Relaxed surfaces of Zn2MgLi4S5 (P-4m2)

Miller indices refer to the conventional cell with roughly a = 3.9 Å, c = 27.8 Å. A slab's termination, or an adsorbate's site, needn't be the most stable one. Unless it was free, the lattice is the bulk crystal's, which may come from another functional.

A (1 1 10) slab (48 Li, 12 Mg, 60 S and 24 Zn atoms), relaxed in r2SCAN:
144
Lattice="5.5579 0 0 0 39.2791 0 0 0 24.6533" pbc="T T F"
Li 1.47 21.62 7.122
S 0.351 23.727 7.235
S 5.465 3.516 7.295
S 5.321 11.74 7.293
Li 1.082 13.72 7.33
Li 4.118 13.774 7.348
S 5.433 15.754 7.256
Li 4.22 17.777 7.27
S 5.556 19.773 7.252
S 5.161 7.746 7.354
Li 0.948 9.705 7.398
Li 3.962 9.778 7.36
Li 1.181 17.745 7.352
S 0.311 27.743 7.419
S 0.207 31.471 7.525
S 0.073 38.983 7.481
Li 4.525 21.906 7.591
S 0.153 35.223 7.555
Mg 4.318 5.549 7.687
Mg 4.729 25.701 7.772
Zn 4.492 1.595 7.937
Zn 4.709 29.558 8.055
Zn 4.648 33.326 8.12
Zn 4.581 37.092 8.095
Li 1.103 7.664 9.209
S 2.596 13.765 9.229
Li 1.242 15.757 9.232
Li 4.058 15.777 9.248
S 2.709 17.766 9.203
Li 4.182 19.674 9.186
S 2.873 21.709 9.229
Mg 1.287 3.627 9.292
S 2.492 9.767 9.27
Li 1.139 11.775 9.28
Li 3.954 11.755 9.279
Li 1.368 19.837 9.281
Mg 1.557 23.752 9.33
S 2.73 1.637 9.396
S 2.558 5.733 9.36
Li 3.891 7.847 9.382
S 2.969 25.746 9.431
Zn 1.565 27.633 9.357
Zn 1.535 31.418 9.42
Zn 1.4 38.988 9.386
S 2.941 29.535 9.503
Zn 1.477 35.2 9.456
S 2.826 37.11 9.548
S 2.891 33.323 9.57
Li 1.315 17.716 11.193
S 5.543 19.769 11.237
Li 3.992 5.686 11.302
S 5.34 7.762 11.349
Li 1.151 9.761 11.303
Li 3.933 9.795 11.331
S 5.332 11.785 11.325
Li 1.198 13.789 11.293
Li 3.971 13.787 11.274
S 5.413 15.795 11.281
Li 4.089 17.863 11.336
Mg 4.224 21.837 11.308
S 0.108 23.817 11.315
S 0.162 27.608 11.3
S 0.042 38.986 11.35
Mg 4.143 1.679 11.399
S 5.457 3.764 11.381
Li 1.22 5.825 11.419
Zn 4.301 25.732 11.373
Zn 4.327 29.5 11.415
S 0.158 31.397 11.371
S 0.115 35.186 11.412
Zn 4.247 37.07 11.447
Zn 4.305 33.28 11.47
Li 3.999 15.759 13.234
Zn 1.468 23.793 13.206
S 2.894 25.677 13.241
Zn 1.526 27.584 13.183
Zn 1.548 31.363 13.238
Li 1.31 3.722 13.317
S 2.553 9.799 13.329
Li 1.155 11.789 13.322
Li 3.93 11.823 13.35
S 2.561 13.822 13.304
S 2.678 17.82 13.273
Mg 1.364 19.905 13.254
S 2.821 21.878 13.304
S 2.937 29.467 13.283
Zn 1.522 35.131 13.28
S 2.887 37.046 13.339
Mg 1.445 39.027 13.345
S 2.764 1.815 13.416
S 2.634 5.789 13.372
Li 1.192 7.798 13.38
Li 3.977 7.795 13.36
Li 1.213 15.898 13.351
S 2.941 33.255 13.353
Li 4.094 3.868 13.46
S 0.047 23.754 15.106
S 0.112 27.54 15.083
Zn 4.256 25.663 15.197
Zn 4.314 29.445 15.234
S 0.162 31.328 15.15
S 0.19 35.117 15.222
Li 1.112 13.737 15.271
S 5.337 15.851 15.293
S 5.509 19.947 15.257
Zn 4.179 21.876 15.267
Zn 4.344 33.23 15.296
Mg 4.336 37.111 15.324
Li 4.147 1.747 15.372
Li 1.279 5.807 15.406
Li 4.021 5.827 15.421
S 5.375 7.819 15.425
Li 1.175 9.829 15.374
Li 3.918 9.809 15.373
S 5.271 11.818 15.383
Li 3.882 13.92 15.444
Mg 4.066 17.958 15.362
S 0.094 39.154 15.424
Li 1.403 1.91 15.467
S 5.488 3.818 15.45
Zn 1.869 27.537 16.533
Zn 1.802 23.771 16.558
Zn 1.93 31.305 16.598
Zn 1.713 19.989 16.716
Mg 1.95 35.162 16.881
Mg 1.539 16.035 16.966
S 2.932 25.64 17.098
S 2.986 29.392 17.129
Li 1.746 38.957 17.062
S 2.852 21.881 17.172
S 3.09 33.12 17.235
Li 3.96 3.839 17.301
Li 1.339 7.81 17.305
Li 3.861 7.864 17.323
Li 1.183 11.806 17.294
Li 3.727 11.879 17.255
S 2.382 13.839 17.299
S 2.777 1.811 17.401
Li 1.441 3.807 17.383
S 2.654 5.83 17.398
S 2.542 9.845 17.36
S 2.686 18.069 17.358
S 3.13 37.137 17.418
Li 4.249 39.243 17.531

A (100) slab (24 Li, 6 Mg, 30 S and 12 Zn atoms), relaxed in r2SCAN with the first 24 atoms held:
72
Lattice="3.9301 0 0 0 27.7593 0 0 0 24.1451" pbc="T T F"
S 0 0 11.09
Zn 1.965 1.295 11.09
S 0 5.189 11.09
Mg 1.965 6.63 11.09
Li 1.965 9.636 11.09
S 0 11.003 11.09
Li 1.965 12.457 11.09
Li 1.965 15.333 11.09
S 0 16.756 11.09
Li 1.965 18.273 11.09
S 0 22.57 11.09
Zn 1.965 23.872 11.09
S 1.965 2.59 13.055
Zn 0 3.887 13.055
S 1.965 8.14 13.055
Li 0 9.486 13.055
Li 0 12.426 13.055
S 1.965 13.88 13.055
Li 0 15.302 13.055
Li 0 18.124 13.055
S 1.965 19.62 13.055
Mg 0 21.129 13.055
S 1.965 25.169 13.055
Zn 0 26.464 13.055
Li 1.965 18.21 6.995
S 0 5.048 7.105
Li 1.965 9.666 7.121
S 0 10.957 7.125
Li 1.965 12.272 7.15
Li 1.965 15.531 7.134
S 0 16.803 7.078
S 0 22.545 7.063
S 0 27.679 7.115
Zn 1.965 0.93 7.641
Zn 1.965 23.529 7.617
Mg 1.965 6.178 7.706
S 1.965 13.889 9.001
Li 0 15.317 9.016
Li 0 18.095 9.037
S 1.965 19.619 9.04
Mg 0 21.119 9.044
Zn 0 3.901 9.111
S 1.965 8.13 9.09
Li 0 9.519 9.085
Li 0 12.399 9.066
Zn 0 26.49 9.101
S 1.965 2.605 9.184
S 1.965 25.197 9.186
S 0 5.213 14.935
S 0 0.023 14.967
S 0 22.582 15.021
Zn 1.965 23.935 15.028
Zn 1.965 1.354 15.05
Mg 1.965 6.692 15.096
Li 1.965 9.624 15.146
S 0 11.047 15.073
Li 1.965 12.429 15.069
Li 1.965 15.277 15.104
Li 1.965 18.3 15.113
S 0 16.835 15.211
Zn 0 3.558 16.474
Zn 0 26.122 16.504
Mg 0 20.985 16.749
S 1.965 8.111 16.94
S 1.965 2.526 17.027
Li 0 9.102 17.001
Li 0 12.461 17.003
S 1.965 13.869 17.044
Li 0 15.064 16.994
S 1.965 25.08 17.039
Li 0 18.161 17.183
S 1.965 19.668 17.256

A (201) slab (48 Li, 12 Mg, 60 S and 24 Zn atoms), relaxed in r2SCAN with the first 55 atoms held:
144
Lattice="3.9301 0 0 0 55.6575 0 0 0 26.0702" pbc="T T F"
Mg 1.965 6.336 10.868
S 1.965 35.671 10.975
Li 1.965 9.334 11.08
Li 0 37.014 11.07
S 0 10.698 11.177
Li 1.965 12.148 11.279
Li 0 39.947 11.277
S 1.965 41.396 11.38
Li 1.965 15.017 11.483
Li 0 42.815 11.48
S 0 16.437 11.583
Li 1.965 17.95 11.69
Li 0 45.63 11.68
S 1.965 47.122 11.785
Mg 0 48.628 11.892
S 0 22.237 11.994
Zn 1.965 23.535 12.086
S 1.965 52.658 12.177
Zn 0 53.949 12.269
S 0 27.413 12.36
S 1.965 2.167 12.543
Zn 1.965 28.705 12.451
Zn 0 3.461 12.634
S 0 32.588 12.726
Mg 1.965 34.026 12.828
S 1.965 7.703 12.935
Li 0 9.046 13.03
Li 1.965 37.024 13.04
S 0 38.388 13.137
Li 0 11.979 13.237
Li 1.965 39.838 13.24
S 1.965 13.429 13.34
Li 0 14.848 13.44
Li 1.965 42.707 13.443
S 0 44.127 13.543
Li 0 17.662 13.64
S 1.965 19.154 13.745
Li 1.965 45.64 13.65
Mg 0 20.66 13.852
S 0 49.927 13.954
Zn 1.965 51.225 14.046
S 1.965 24.69 14.137
Zn 0 25.982 14.229
S 0 55.103 14.32
Zn 1.965 0.737 14.412
S 1.965 29.857 14.503
Zn 0 31.151 14.595
S 0 4.621 14.686
Mg 1.965 6.059 14.788
S 1.965 35.393 14.895
Li 1.965 9.057 15
Li 0 36.736 14.99
S 0 10.421 15.097
Li 1.965 11.871 15.2
Li 0 39.669 15.198
S 0 10.793 7.234
Li 1.965 9.371 7.252
Li 1.965 12.031 7.311
Li 0 40.177 7.317
S 1.965 41.595 7.399
Li 1.965 15.405 7.547
Li 0 42.802 7.539
Li 0 45.942 7.548
S 0 16.718 7.583
Li 1.965 18.102 7.592
S 1.965 47.452 7.598
S 0 22.488 7.982
Mg 0 48.734 8.204
S 1.965 52.849 8.196
S 0 27.61 8.39
S 1.965 2.36 8.563
Zn 1.965 23.423 8.602
S 0 32.75 8.75
Zn 0 53.847 8.804
Zn 1.965 28.576 8.986
S 1.965 7.935 9.146
Li 0 9.176 9.12
Zn 0 3.343 9.186
Li 0 12.129 9.213
Li 1.965 37.352 9.167
S 0 38.634 9.166
S 1.965 13.682 9.308
Li 1.965 40.101 9.287
Li 0 15.063 9.394
Li 1.965 42.924 9.433
S 0 44.47 9.412
Mg 1.965 33.81 9.452
Li 0 17.878 9.611
Li 1.965 45.938 9.639
S 1.965 19.418 9.735
Mg 0 20.907 9.847
S 0 50.214 10.03
Zn 1.965 51.565 10.122
S 1.965 24.989 10.279
Zn 0 26.281 10.288
Zn 1.965 1.07 10.472
S 0 55.397 10.453
S 1.965 30.147 10.636
Zn 0 31.44 10.669
S 0 4.88 10.842
S 1.965 41.155 15.358
Li 1.965 14.703 15.458
Li 0 42.542 15.497
S 0 16.222 15.731
Li 1.965 17.714 15.711
Li 0 45.309 15.69
S 1.965 46.836 15.788
S 0 21.977 15.914
Mg 0 48.326 15.894
Zn 1.965 23.327 16.019
S 1.965 52.412 16.038
S 0 27.164 16.229
Zn 0 53.695 16.216
S 1.965 1.923 16.407
Zn 1.965 28.489 16.412
Zn 0 3.219 16.585
S 0 32.354 16.555
S 1.965 7.428 16.847
Li 0 8.581 16.771
Mg 1.965 33.83 16.867
S 0 38.158 17.043
Li 0 11.785 17.116
Li 1.965 36.725 17.064
Li 1.965 39.371 17.099
S 1.965 13.108 17.291
Li 0 14.356 17.34
Li 1.965 42.595 17.388
Mg 0 20.283 17.538
S 0 43.88 17.539
Zn 1.965 50.634 17.484
Zn 0 25.4 17.646
Li 1.965 45.262 17.73
Zn 1.965 0.138 17.818
Li 0 17.436 17.778
S 1.965 18.921 17.949
Zn 0 30.599 17.977
S 0 49.618 17.967
S 1.965 24.322 18.107
Mg 1.965 5.455 18.195
S 0 54.75 18.276
S 1.965 29.525 18.458
S 0 4.253 18.65
S 1.965 35.147 18.772
Li 0 36.226 18.908

A (101) slab (24 Li, 6 Mg, 30 S and 12 Zn atoms), relaxed in r2SCAN with the first 24 atoms held:
72
Lattice="3.9301 0 0 0 28.0361 0 0 0 25.5983" pbc="T T F"
Li 0 17.118 11.051
S 0 4.036 11.184
S 1.965 18.6 11.261
Mg 1.965 5.463 11.386
Mg 0 20.094 11.473
Li 1.965 8.439 11.807
S 0 9.793 11.999
S 1.965 24.094 12.039
Li 1.965 11.232 12.203
Zn 0 25.376 12.22
Li 1.965 14.08 12.606
S 1.965 1.187 12.765
S 0 15.489 12.805
Zn 0 2.471 12.947
Li 1.965 16.991 13.018
S 1.965 6.682 13.543
S 0 21.246 13.62
Li 0 8.015 13.732
Zn 1.965 22.535 13.803
Li 0 10.926 14.144
S 1.965 12.365 14.348
S 0 26.383 14.348
Li 0 13.774 14.547
Zn 1.965 27.666 14.529
Li 0 17.641 6.932
S 1.965 19.205 7.077
S 0 4.45 7.245
Mg 0 20.43 7.79
Li 1.965 8.948 7.876
Mg 1.965 5.382 8.057
S 0 10.288 8.052
S 1.965 24.591 8.096
Li 1.965 11.546 8.253
S 1.965 1.623 8.808
Li 1.965 14.844 8.768
S 0 16.182 8.778
Zn 0 25.561 8.779
Zn 0 2.851 8.964
Li 1.965 17.659 9.042
S 1.965 7.231 9.635
S 0 21.795 9.717
Li 0 8.561 9.809
Zn 1.965 23.152 9.891
Li 0 11.415 10.172
S 1.965 12.98 10.283
Zn 1.965 0.281 10.575
Li 0 14.311 10.625
S 0 26.955 10.555
S 0 3.572 14.998
Li 0 16.503 15.03
S 1.965 18.016 15.242
Mg 1.965 5.052 15.366
Mg 0 19.499 15.428
Li 1.965 7.91 15.848
S 1.965 23.569 15.888
S 0 9.29 15.972
Zn 0 24.823 16.109
Li 1.965 10.687 16.19
Zn 0 1.82 16.307
Li 1.965 13.468 16.568
S 1.965 0.694 16.71
S 0 14.938 16.773
Li 1.965 16.257 17.023
Zn 1.965 21.678 17.192
S 1.965 6.12 17.415
Li 0 7.156 17.589
S 0 20.639 17.598
Zn 1.965 26.767 17.905
Li 0 10.54 18.089
S 1.965 11.857 18.314
S 0 25.73 18.267
Li 0 13.172 18.5
